Relaxed structures from a DFT study of interstitial O at the (112)[1-10] symmetric tilt grain boundary in C11b MoSi2

They can include metastable forms and reference structures, such as a clean host or a free molecule. Learned potentials proposed many of the starting structures, and made any amorphous part.

A slab (Mo56OSi112), relaxed in r2SCAN with the first 20 atoms held:
169
Lattice="9.056 0 0 4.528 9.0347 0 0 0 40.27" pbc="T T F"
Si 5.659 2.78 17.809
Si 10.187 2.78 17.809
Si 5.659 7.297 17.809
Si 10.187 7.297 17.809
Si 3.395 4.061 18.023
Si 7.923 4.061 18.023
Si 7.923 8.578 18.023
Si 12.451 8.578 18.023
Mo 1.131 0.563 19.155
Mo 5.659 0.563 19.155
Mo 5.659 5.081 19.155
Mo 10.187 5.081 19.155
Si 3.395 4.065 20.284
Si 7.923 4.065 20.284
Si 7.923 8.582 20.284
Si 12.451 8.582 20.284
Si 5.659 2.782 20.499
Si 10.187 2.782 20.499
Si 5.659 7.3 20.499
Si 10.187 7.3 20.499
Si 3.395 2.139 6.498
Si 7.923 2.139 6.498
Si 3.395 6.657 6.498
Si 7.923 6.657 6.498
Mo 5.659 2.81 7.292
Mo 10.187 2.81 7.292
Mo 5.659 7.327 7.292
Mo 10.187 7.327 7.292
Si 3.395 3.994 7.931
Si 7.923 3.994 7.931
Si 7.923 8.511 7.931
Si 12.451 8.511 7.931
Si 1.131 0.598 8.424
Si 5.659 0.598 8.424
Si 5.659 5.115 8.424
Si 10.187 5.115 8.424
Mo 3.395 1.732 9.191
Mo 7.923 1.732 9.191
Mo 3.395 6.25 9.191
Mo 7.923 6.25 9.191
Si 5.659 2.847 9.805
Si 10.187 2.847 9.805
Si 5.659 7.364 9.805
Si 10.187 7.364 9.805
Si 3.395 3.994 10.47
Si 7.923 3.994 10.47
Si 7.923 8.511 10.47
Si 12.451 8.511 10.47
Mo 1.131 0.602 11.131
Mo 5.659 0.602 11.131
Mo 5.659 5.119 11.131
Mo 10.187 5.119 11.131
Si 3.395 1.726 11.763
Si 7.923 1.726 11.763
Si 3.395 6.243 11.763
Si 7.923 6.243 11.763
Si 5.659 2.868 12.448
Si 10.187 2.868 12.448
Si 5.659 7.386 12.448
Si 10.187 7.386 12.448
Mo 3.395 3.997 13.073
Mo 7.923 3.997 13.073
Mo 7.923 8.515 13.073
Mo 12.451 8.515 13.073
Si 1.131 0.598 13.729
Si 5.659 0.598 13.729
Si 5.659 5.115 13.729
Si 10.187 5.115 13.729
Si 3.395 1.743 14.412
Si 7.923 1.743 14.412
Si 3.395 6.261 14.412
Si 7.923 6.261 14.412
Mo 5.659 2.867 15.064
Mo 10.187 2.867 15.064
Mo 5.659 7.384 15.064
Mo 10.187 7.384 15.064
Si 3.395 4.002 15.598
Si 7.923 4.002 15.598
Si 7.923 8.519 15.598
Si 12.451 8.519 15.598
Si 1.131 0.605 16.402
Si 5.659 0.605 16.402
Si 5.659 5.122 16.401
Si 10.187 5.122 16.401
Mo 3.395 1.739 16.955
Mo 7.923 1.739 16.955
Mo 3.395 6.256 16.955
Mo 7.923 6.256 16.955
Mo 3.395 1.741 21.355
Mo 7.923 1.741 21.355
Mo 3.395 6.259 21.355
Mo 7.923 6.259 21.355
Si 1.131 0.607 21.903
Si 5.659 0.607 21.903
Si 5.659 5.125 21.902
Si 10.187 5.124 21.903
Si 3.394 4.005 22.71
Si 7.922 4.004 22.709
Si 7.922 8.522 22.709
Si 12.45 8.522 22.71
Mo 5.658 2.869 23.246
Mo 10.186 2.869 23.246
Mo 5.658 7.387 23.246
Mo 10.186 7.387 23.245
Si 3.394 1.749 23.896
Si 7.922 1.749 23.897
Si 3.394 6.267 23.898
Si 7.922 6.266 23.896
Si 1.129 0.601 24.574
Si 5.658 0.601 24.573
Si 5.658 5.118 24.572
Si 10.186 5.118 24.573
Mo 3.394 4.003 25.241
Mo 7.922 4.002 25.239
Mo 7.922 8.52 25.239
Mo 12.449 8.519 25.239
Si 5.658 2.88 25.859
Si 10.185 2.88 25.86
Si 5.657 7.398 25.86
Si 10.186 7.397 25.859
Si 3.394 1.732 26.544
Si 7.921 1.732 26.549
Si 3.394 6.25 26.546
Si 7.922 6.249 26.542
Mo 1.129 0.613 27.176
Mo 5.658 0.613 27.176
Mo 5.657 5.13 27.175
Mo 10.186 5.129 27.18
Si 3.393 4.006 27.839
Si 7.923 4.005 27.837
Si 7.921 8.524 27.835
Si 12.45 8.525 27.839
Si 5.657 2.857 28.5
Si 10.188 2.852 28.503
Si 5.655 7.378 28.502
Si 10.188 7.374 28.497
Mo 3.392 1.734 29.144
Mo 7.925 1.74 29.145
Mo 3.394 6.253 29.143
Mo 7.919 6.255 29.131
Si 1.127 0.615 29.798
Si 5.662 0.61 29.79
Si 5.659 5.132 29.783
Si 10.183 5.132 29.801
Si 3.392 3.989 30.462
Si 7.922 3.987 30.462
Si 7.921 8.493 30.462
Si 12.451 8.502 30.472
Mo 5.651 2.871 31.072
Mo 10.19 2.872 31.104
Mo 5.652 7.393 31.076
Mo 10.191 7.38 31.066
Si 3.428 1.713 31.799
Si 7.922 6.266 31.822
Si 7.895 1.746 31.859
Si 3.389 6.247 31.871
Si 5.658 0.592 32.35
Si 5.628 5.123 32.319
Si 1.133 0.615 32.357
Si 10.159 5.132 32.371
Mo 3.401 3.886 33.024
Mo 7.892 3.997 32.961
Mo 7.934 8.449 32.974
Mo 12.451 8.47 32.981
Si 9.965 3.054 33.72
Si 10.196 7.705 33.736
Si 5.691 3.252 33.764
Si 5.662 7.784 33.775
O 2.322 3.05 34.516
